Relaxed surfaces of CsNaLu2Te4 (P63/mmc)

Miller indices refer to the conventional cell with roughly a = 4.4 Å, c = 32.4 Å. A slab's termination, or an adsorbate's site, needn't be the most stable one. Unless it was free, the lattice is the bulk crystal's, which may come from another functional.

A (0001) slab (4 Cs, 8 Lu, 4 Na and 16 Te atoms), relaxed in r2SCAN+rVV10:
32
Lattice="4.3693 0 0 0 7.5679 0 0 0 48.8751" pbc="T T F"
Cs 2.185 6.328 8.562
Te 2.185 3.731 10.927
Te 0 0.044 10.986
Lu 0 5.015 12.61
Lu 2.185 1.284 12.68
Te 2.185 6.295 14.316
Te 0 2.529 14.357
Na 2.185 3.8 16.33
Na 0 7.549 16.31
Te 2.185 1.259 18.299
Te 0 5.046 18.306
Lu 0 2.521 19.992
Lu 2.185 6.309 19.996
Te 0 0.002 21.679
Te 2.185 3.785 21.676
Cs 2.185 1.262 24.438
Cs 0 5.046 24.437
Te 0 0.001 27.199
Te 2.185 3.786 27.196
Lu 0 2.525 28.879
Lu 2.185 6.305 28.883
Te 2.185 1.262 30.569
Te 0 5.043 30.576
Na 0 0.016 32.545
Na 2.185 3.766 32.565
Te 2.185 6.313 34.518
Te 0 2.511 34.56
Lu 0 5.067 36.195
Lu 2.185 1.231 36.265
Te 2.185 3.828 37.889
Te 0 7.514 37.948
Cs 0 2.544 40.313

A (0001) slab (4 Cs, 8 Lu, 4 Na and 16 Te atoms), relaxed in r2SCAN+rVV10:
32
Lattice="4.3693 0 0 0 7.5679 0 0 0 48.8751" pbc="T T F"
Na 0 0.025 8.685
Te 0 2.569 10.164
Te 2.185 6.256 10.165
Lu 2.185 1.284 11.839
Lu 0 5.019 11.885
Te 0 7.562 13.531
Te 2.185 3.783 13.561
Cs 0 2.51 16.316
Cs 2.185 6.315 16.307
Te 2.185 3.782 19.074
Te 0 7.565 19.079
Lu 2.185 1.261 20.761
Lu 0 5.043 20.76
Te 0 2.523 22.454
Te 2.185 6.306 22.453
Na 2.185 3.785 24.439
Na 0 7.567 24.436
Te 2.185 1.261 26.421
Te 0 5.046 26.423
Lu 0 2.523 28.114
Lu 2.185 6.308 28.115
Te 0 0.002 29.801
Te 2.185 3.787 29.796
Cs 2.185 1.274 32.56
Cs 0 5.037 32.568
Te 0 0.001 35.314
Te 2.185 3.79 35.344
Lu 0 2.5 37.036
Lu 2.185 6.332 36.99
Te 2.185 1.215 38.711
Te 0 5.096 38.71
Na 2.185 3.759 40.19

A (10-12) slab (6 Cs, 12 Lu, 6 Na and 24 Te atoms), relaxed in r2SCAN+rVV10 with the first 24 atoms held:
48
Lattice="4.3693 0 0 0 33.3647 0 0 0 29.8928" pbc="T T F"
Te 2.185 2.646 12.477
Te 0 19.328 12.477
Lu 0 9.955 12.884
Te 0 32.435 12.939
Lu 2.185 17.402 13.323
Te 2.185 28.286 13.268
Te 2.185 8.029 13.731
Te 0 24.711 13.731
Te 0 15.467 14.168
Cs 0 5.051 14.332
Lu 2.185 0.433 14.552
Na 2.185 13.249 14.946
Na 0 29.932 14.946
Lu 2.185 26.065 15.341
Cs 0 21.447 15.561
Te 0 11.032 15.725
Te 0 1.787 16.162
Te 2.185 18.47 16.162
Lu 2.185 9.097 16.569
Te 2.185 31.577 16.625
Lu 0 16.544 17.009
Te 0 27.428 16.953
Te 0 7.17 17.416
Te 2.185 23.853 17.416
Cs 0 23.217 7.946
Te 2.185 20.132 8.637
Te 2.185 0.148 9.236
Lu 0 18.411 9.754
Te 2.185 25.778 9.945
Te 2.185 16.378 10.408
Lu 0 1.159 10.895
Na 2.185 31.14 11.16
Na 0 14.004 11.273
Lu 0 26.733 11.724
Te 2.185 11.671 11.835
Cs 2.185 22.326 11.759
Cs 2.185 4.172 18.133
Te 2.185 14.828 18.058
Lu 0 33.13 18.169
Na 0 12.495 18.62
Na 2.185 28.723 18.733
Lu 0 25.339 18.998
Te 2.185 10.121 19.485
Te 2.185 0.721 19.947
Lu 0 8.087 20.138
Te 2.185 26.35 20.657
Te 2.185 6.366 21.256
Cs 0 3.282 21.946

A (0001) slab (8 Cs, 16 Lu, 8 Na and 32 Te atoms), relaxed in r2SCAN+rVV10 with the first 34 atoms held:
64
Lattice="4.3693 0 0 0 7.5679 0 0 0 81.3702" pbc="T T F"
Cs 2.185 1.261 24.438
Cs 0 5.045 24.438
Te 0 0 27.201
Te 2.185 3.784 27.201
Lu 0 2.523 28.885
Lu 2.185 6.307 28.885
Te 2.185 1.261 30.578
Te 0 5.045 30.578
Na 0 0 32.561
Na 2.185 3.784 32.561
Te 0 2.523 34.545
Te 2.185 6.307 34.545
Lu 2.185 1.261 36.238
Lu 0 5.045 36.238
Te 0 0 37.922
Te 2.185 3.784 37.922
Cs 0 2.523 40.685
Cs 2.185 6.307 40.685
Te 0 0 43.449
Te 2.185 3.784 43.449
Lu 2.185 1.261 45.133
Lu 0 5.045 45.133
Te 0 2.523 46.826
Te 2.185 6.307 46.826
Na 0 0 48.809
Na 2.185 3.784 48.809
Te 2.185 1.261 50.792
Te 0 5.045 50.792
Lu 0 2.523 52.485
Lu 2.185 6.307 52.485
Te 0 0 54.169
Te 2.185 3.784 54.169
Cs 2.185 1.261 56.933
Cs 0 5.045 56.933
Cs 2.185 6.328 8.562
Te 2.185 3.731 10.927
Te 0 0.044 10.986
Lu 0 5.015 12.61
Lu 2.185 1.284 12.68
Te 2.185 6.295 14.316
Te 0 2.529 14.357
Na 2.185 3.8 16.33
Na 0 7.549 16.31
Te 2.185 1.259 18.299
Te 0 5.046 18.306
Lu 0 2.521 19.992
Lu 2.185 6.309 19.996
Te 0 0.002 21.679
Te 2.185 3.785 21.676
Te 0 0.001 59.694
Te 2.185 3.786 59.691
Lu 0 2.525 61.374
Lu 2.185 6.305 61.378
Te 2.185 1.262 63.064
Te 0 5.043 63.071
Na 0 0.016 65.04
Na 2.185 3.765 65.06
Te 2.185 6.313 67.013
Te 0 2.511 67.055
Lu 0 5.067 68.69
Lu 2.185 1.231 68.76
Te 2.185 3.828 70.384
Te 0 7.514 70.443
Cs 0 2.544 72.808

A (0001) slab (8 Cs, 16 Lu, 8 Na and 32 Te atoms), relaxed in r2SCAN+rVV10 with the first 34 atoms held:
64
Lattice="4.3693 0 0 0 7.5679 0 0 0 81.3702" pbc="T T F"
Na 0 0 24.438
Na 2.185 3.784 24.438
Te 2.185 1.261 26.421
Te 0 5.045 26.421
Lu 0 2.523 28.114
Lu 2.185 6.307 28.114
Te 0 0 29.798
Te 2.185 3.784 29.798
Cs 2.185 1.261 32.561
Cs 0 5.045 32.561
Te 0 0 35.325
Te 2.185 3.784 35.325
Lu 0 2.523 37.009
Lu 2.185 6.307 37.009
Te 2.185 1.261 38.702
Te 0 5.045 38.702
Na 0 0 40.685
Na 2.185 3.784 40.685
Te 0 2.523 42.668
Te 2.185 6.307 42.668
Lu 2.185 1.261 44.361
Lu 0 5.045 44.361
Te 0 0 46.045
Te 2.185 3.784 46.045
Cs 0 2.523 48.809
Cs 2.185 6.307 48.809
Te 0 0 51.572
Te 2.185 3.784 51.572
Lu 2.185 1.261 53.256
Lu 0 5.045 53.256
Te 0 2.523 54.949
Te 2.185 6.307 54.949
Na 0 0 56.933
Na 2.185 3.784 56.933
Na 0 0.025 8.685
Te 0 2.569 10.164
Te 2.185 6.256 10.165
Lu 2.185 1.284 11.839
Lu 0 5.019 11.885
Te 0 7.562 13.531
Te 2.185 3.783 13.561
Cs 0 2.51 16.316
Cs 2.185 6.315 16.307
Te 2.185 3.782 19.074
Te 0 7.565 19.079
Lu 2.185 1.261 20.761
Lu 0 5.043 20.76
Te 0 2.523 22.454
Te 2.185 6.306 22.453
Te 2.185 1.261 58.917
Te 0 5.046 58.918
Lu 0 2.523 60.609
Lu 2.185 6.308 60.61
Te 0 0.002 62.296
Te 2.185 3.787 62.291
Cs 2.185 1.274 65.055
Cs 0 5.037 65.063
Te 0 0.001 67.809
Te 2.185 3.79 67.839
Lu 0 2.5 69.532
Lu 2.185 6.332 69.485
Te 2.185 1.215 71.206
Te 0 5.096 71.205
Na 2.185 3.759 72.685
